Relaxed structures from a DFT study of OH adsorbed on hydroxylated monoclinic HfO2(001), with 7.6 bridging OH per nm²

They can include metastable forms and reference structures, such as a clean host or a free molecule. Learned potentials proposed many of the starting structures, and made any amorphous part.

A slab (H17Hf32O73, net moment 1 μB), relaxed in r2SCAN+rVV10 with the first 36 atoms held:
122
Lattice="10.179 0 0 0 10.3684 0 0 0 28" pbc="T T F"
H 3.292 1.962 5
H 8.381 1.962 5.001
H 3.289 7.146 5
H 8.379 7.145 5
O 3.831 1.323 5.473
O 8.92 1.323 5.473
O 3.829 6.508 5.472
O 8.919 6.507 5.472
H 0.565 0.193 5.641
H 5.654 0.192 5.641
H 0.564 5.377 5.64
H 5.653 5.374 5.643
O 4.339 3.885 5.775
O 9.429 3.885 5.775
O 4.34 9.069 5.774
O 9.429 9.069 5.774
O 1.188 0.791 6.1
O 6.277 0.791 6.099
O 1.187 5.975 6.099
O 6.276 5.973 6.1
Hf 2.993 4.966 6.691
Hf 8.083 4.966 6.691
Hf 2.994 10.15 6.691
Hf 8.083 10.15 6.691
Hf 5.069 2.405 6.925
Hf 10.159 2.406 6.925
Hf 5.069 7.59 6.924
Hf 10.158 7.59 6.924
O 1.733 3.438 7.218
O 6.823 3.437 7.218
O 1.733 8.621 7.218
O 6.823 8.621 7.218
O 3.591 1.225 8.029
O 8.681 1.225 8.029
O 3.591 6.409 8.028
O 8.681 6.409 8.028
O 4.037 3.887 8.314
O 9.12 3.887 8.317
O 4.033 9.071 8.31
O 9.124 9.07 8.307
O 0.817 1.643 8.83
O 5.905 1.642 8.83
O 0.814 6.825 8.833
O 5.908 6.823 8.834
Hf 2.464 2.771 9.202
Hf 7.547 2.775 9.206
Hf 2.462 7.954 9.198
Hf 7.555 7.955 9.203
Hf 4.695 0.219 9.652
Hf 9.79 0.218 9.651
Hf 4.709 5.399 9.66
Hf 9.787 5.402 9.657
O 1.297 4.257 9.943
O 1.296 9.442 9.94
O 6.38 9.438 9.942
O 6.389 4.255 9.967
O 3.129 1.328 10.595
O 8.215 1.329 10.596
O 3.135 6.51 10.597
O 8.216 6.51 10.613
O 3.625 3.839 10.879
O 8.711 3.844 10.892
O 3.616 9.023 10.872
O 8.71 9.022 10.862
O 0.358 0.906 11.525
O 5.457 0.916 11.518
O 0.368 6.089 11.523
O 5.46 6.093 11.539
Hf 2.051 4.938 11.818
Hf 2.047 10.131 11.816
Hf 7.151 10.147 11.798
Hf 7.157 4.951 11.854
Hf 4.296 2.399 12.274
Hf 9.372 2.403 12.282
Hf 4.265 7.573 12.258
Hf 9.377 7.574 12.273
O 0.866 3.493 12.616
O 5.959 3.511 12.642
O 0.847 8.703 12.623
O 5.919 8.718 12.623
O 2.72 1.271 13.164
O 7.798 1.284 13.171
O 2.702 6.455 13.167
O 7.791 6.479 13.22
O 3.172 3.934 13.438
O 3.163 9.117 13.438
O 8.245 9.147 13.398
O 8.284 3.95 13.483
O 10.095 6.932 14.222
O 5.012 1.74 14.258
O 10.1 1.72 14.255
O 4.992 6.929 14.252
Hf 1.68 2.739 14.529
Hf 6.783 2.748 14.547
Hf 1.676 7.938 14.55
Hf 6.715 8.002 14.483
Hf 3.747 0.209 14.784
Hf 8.848 0.183 14.782
Hf 3.731 5.387 14.791
Hf 8.858 5.438 14.886
O 0.475 4.341 15.297
O 5.526 4.341 15.345
O 0.489 9.572 15.347
O 5.584 9.607 15.34
O 7.497 1.246 15.719
O 2.408 1.286 15.716
O 7.21 6.39 15.713
O 2.416 6.49 15.719
H 6.13 4.933 15.838
H 1.11 10.175 15.804
H 6.215 10.239 15.754
H 1.035 4.882 15.883
O 8.047 8.907 15.912
O 2.885 3.846 16.001
O 7.965 3.829 16.034
O 2.933 9.034 15.995
H 8.574 8.255 16.401
H 3.431 3.204 16.461
H 8.507 3.182 16.492
H 3.444 8.384 16.481
O 9.159 6.415 16.768
H 8.696 5.998 17.506

A slab (H17Hf32O73, net moment 1 μB), relaxed in r2SCAN+rVV10 with the first 36 atoms held:
122
Lattice="10.179 0 0 0 10.3684 0 0 0 28" pbc="T T F"
H 3.292 1.962 5
H 8.381 1.962 5.001
H 3.289 7.146 5
H 8.379 7.145 5
O 3.831 1.323 5.473
O 8.92 1.323 5.473
O 3.829 6.508 5.472
O 8.919 6.507 5.472
H 0.565 0.193 5.641
H 5.654 0.192 5.641
H 0.564 5.377 5.64
H 5.653 5.374 5.643
O 4.339 3.885 5.775
O 9.429 3.885 5.775
O 4.34 9.069 5.774
O 9.429 9.069 5.774
O 1.188 0.791 6.1
O 6.277 0.791 6.099
O 1.187 5.975 6.099
O 6.276 5.973 6.1
Hf 2.993 4.966 6.691
Hf 8.083 4.966 6.691
Hf 2.994 10.15 6.691
Hf 8.083 10.15 6.691
Hf 5.069 2.405 6.925
Hf 10.159 2.406 6.925
Hf 5.069 7.59 6.924
Hf 10.158 7.59 6.924
O 1.733 3.438 7.218
O 6.823 3.437 7.218
O 1.733 8.621 7.218
O 6.823 8.621 7.218
O 3.591 1.225 8.029
O 8.681 1.225 8.029
O 3.591 6.409 8.028
O 8.681 6.409 8.028
O 4.037 3.887 8.314
O 9.12 3.887 8.317
O 4.034 9.071 8.31
O 9.124 9.07 8.307
O 0.817 1.643 8.83
O 5.905 1.642 8.83
O 0.814 6.825 8.833
O 5.908 6.823 8.834
Hf 2.464 2.771 9.202
Hf 7.547 2.775 9.206
Hf 2.462 7.953 9.198
Hf 7.555 7.955 9.203
Hf 4.695 0.219 9.652
Hf 9.79 0.218 9.651
Hf 4.709 5.399 9.66
Hf 9.787 5.402 9.657
O 1.297 4.257 9.944
O 1.296 9.442 9.94
O 6.38 9.438 9.942
O 6.389 4.255 9.967
O 3.129 1.328 10.595
O 8.215 1.329 10.596
O 3.135 6.51 10.597
O 8.216 6.51 10.613
O 3.625 3.839 10.879
O 8.711 3.844 10.893
O 3.616 9.023 10.872
O 8.71 9.022 10.862
O 0.358 0.907 11.525
O 5.457 0.916 11.518
O 0.368 6.089 11.523
O 5.46 6.093 11.539
Hf 2.051 4.938 11.818
Hf 2.047 10.131 11.816
Hf 7.151 10.147 11.798
Hf 7.157 4.951 11.854
Hf 4.296 2.399 12.274
Hf 9.373 2.403 12.282
Hf 4.266 7.573 12.258
Hf 9.377 7.574 12.273
O 0.866 3.493 12.617
O 5.959 3.511 12.642
O 0.847 8.703 12.623
O 5.919 8.718 12.623
O 2.721 1.271 13.164
O 7.798 1.284 13.171
O 2.702 6.455 13.167
O 7.792 6.478 13.22
O 3.172 3.935 13.439
O 3.163 9.118 13.438
O 8.245 9.147 13.399
O 8.284 3.95 13.483
O 10.095 6.932 14.222
O 5.012 1.74 14.258
O 10.099 1.72 14.256
O 4.992 6.929 14.252
Hf 1.681 2.739 14.529
Hf 6.784 2.748 14.547
Hf 1.676 7.938 14.55
Hf 6.715 8.002 14.483
Hf 3.747 0.209 14.784
Hf 8.848 0.182 14.782
Hf 3.732 5.387 14.791
Hf 8.858 5.438 14.885
O 0.475 4.34 15.297
O 5.527 4.341 15.344
O 0.49 9.572 15.347
O 5.585 9.607 15.34
O 7.495 1.244 15.718
O 2.408 1.286 15.716
O 7.209 6.389 15.713
O 2.416 6.49 15.719
H 6.131 4.935 15.835
H 1.111 10.176 15.803
H 6.215 10.24 15.754
H 1.035 4.881 15.883
O 8.047 8.906 15.912
O 2.886 3.846 16.002
O 7.966 3.828 16.034
O 2.934 9.034 15.994
H 8.576 8.253 16.399
H 3.435 3.204 16.459
H 8.511 3.183 16.491
H 3.445 8.384 16.481
O 9.159 6.414 16.768
H 8.699 5.996 17.506

A slab (H17Hf32O73, net moment 1 μB), relaxed in r2SCAN+rVV10 with the first 36 atoms held:
122
Lattice="10.179 0 0 0 10.3684 0 0 0 28" pbc="T T F"
H 3.292 1.962 5
H 8.381 1.962 5.001
H 3.289 7.146 5
H 8.379 7.145 5
O 3.831 1.323 5.473
O 8.92 1.323 5.473
O 3.829 6.508 5.472
O 8.919 6.507 5.472
H 0.565 0.193 5.641
H 5.654 0.192 5.641
H 0.564 5.377 5.64
H 5.653 5.374 5.643
O 4.339 3.885 5.775
O 9.429 3.885 5.775
O 4.34 9.069 5.774
O 9.429 9.069 5.774
O 1.188 0.791 6.1
O 6.277 0.791 6.099
O 1.187 5.975 6.099
O 6.276 5.973 6.1
Hf 2.993 4.966 6.691
Hf 8.083 4.966 6.691
Hf 2.994 10.15 6.691
Hf 8.083 10.15 6.691
Hf 5.069 2.405 6.925
Hf 10.159 2.406 6.925
Hf 5.069 7.59 6.924
Hf 10.158 7.59 6.924
O 1.733 3.438 7.218
O 6.823 3.437 7.218
O 1.733 8.621 7.218
O 6.823 8.621 7.218
O 3.591 1.225 8.029
O 8.681 1.225 8.029
O 3.591 6.409 8.028
O 8.681 6.409 8.028
O 4.033 3.886 8.31
O 9.124 3.886 8.308
O 4.037 9.071 8.313
O 9.12 9.071 8.316
O 0.815 1.641 8.833
O 5.908 1.638 8.834
O 0.817 6.827 8.83
O 5.905 6.827 8.83
Hf 2.462 2.77 9.199
Hf 7.555 2.771 9.203
Hf 2.463 7.955 9.201
Hf 7.547 7.96 9.206
Hf 4.709 0.214 9.66
Hf 9.787 0.217 9.657
Hf 4.695 5.404 9.651
Hf 9.79 5.402 9.651
O 1.296 4.258 9.941
O 6.38 4.254 9.942
O 1.297 9.441 9.943
O 6.39 9.439 9.967
O 3.135 1.326 10.598
O 8.216 1.326 10.613
O 3.128 6.512 10.594
O 8.215 6.513 10.595
O 3.616 3.839 10.872
O 8.71 3.837 10.862
O 3.626 9.024 10.879
O 8.712 9.028 10.892
O 0.368 0.905 11.522
O 5.46 0.909 11.539
O 0.358 6.091 11.525
O 5.457 6.1 11.517
Hf 2.047 4.947 11.816
Hf 7.151 4.963 11.798
Hf 2.051 10.122 11.818
Hf 7.158 10.136 11.854
Hf 4.266 2.388 12.258
Hf 9.377 2.389 12.273
Hf 4.296 7.583 12.274
Hf 9.373 7.587 12.282
O 0.847 3.519 12.624
O 5.919 3.534 12.623
O 0.867 8.677 12.616
O 5.96 8.695 12.641
O 2.702 1.27 13.167
O 7.791 1.295 13.22
O 2.72 6.455 13.163
O 7.798 6.468 13.171
O 3.163 3.933 13.438
O 8.245 3.964 13.398
O 3.173 9.119 13.438
O 8.284 9.135 13.482
O 10.096 1.746 14.222
O 4.993 1.745 14.251
O 5.013 6.923 14.258
O 10.1 6.905 14.255
Hf 1.676 2.753 14.549
Hf 6.715 2.818 14.483
Hf 1.681 7.923 14.529
Hf 6.784 7.932 14.546
Hf 3.732 0.203 14.791
Hf 3.747 5.393 14.783
Hf 8.848 5.367 14.781
Hf 8.859 0.254 14.887
O 0.489 4.386 15.347
O 5.584 4.423 15.34
O 0.476 9.525 15.297
O 5.528 9.525 15.343
O 7.208 1.205 15.713
O 2.416 1.305 15.718
O 7.497 6.429 15.718
O 2.409 6.471 15.716
H 1.11 4.987 15.806
H 6.216 5.056 15.751
H 6.133 10.117 15.836
O 8.047 3.721 15.911
H 1.036 10.067 15.882
O 2.934 3.849 15.993
O 2.887 9.03 16.001
O 7.967 9.011 16.033
H 8.575 3.068 16.399
H 3.442 3.199 16.483
H 3.433 8.387 16.461
H 8.51 8.365 16.491
O 9.159 1.229 16.768
H 8.698 0.813 17.507
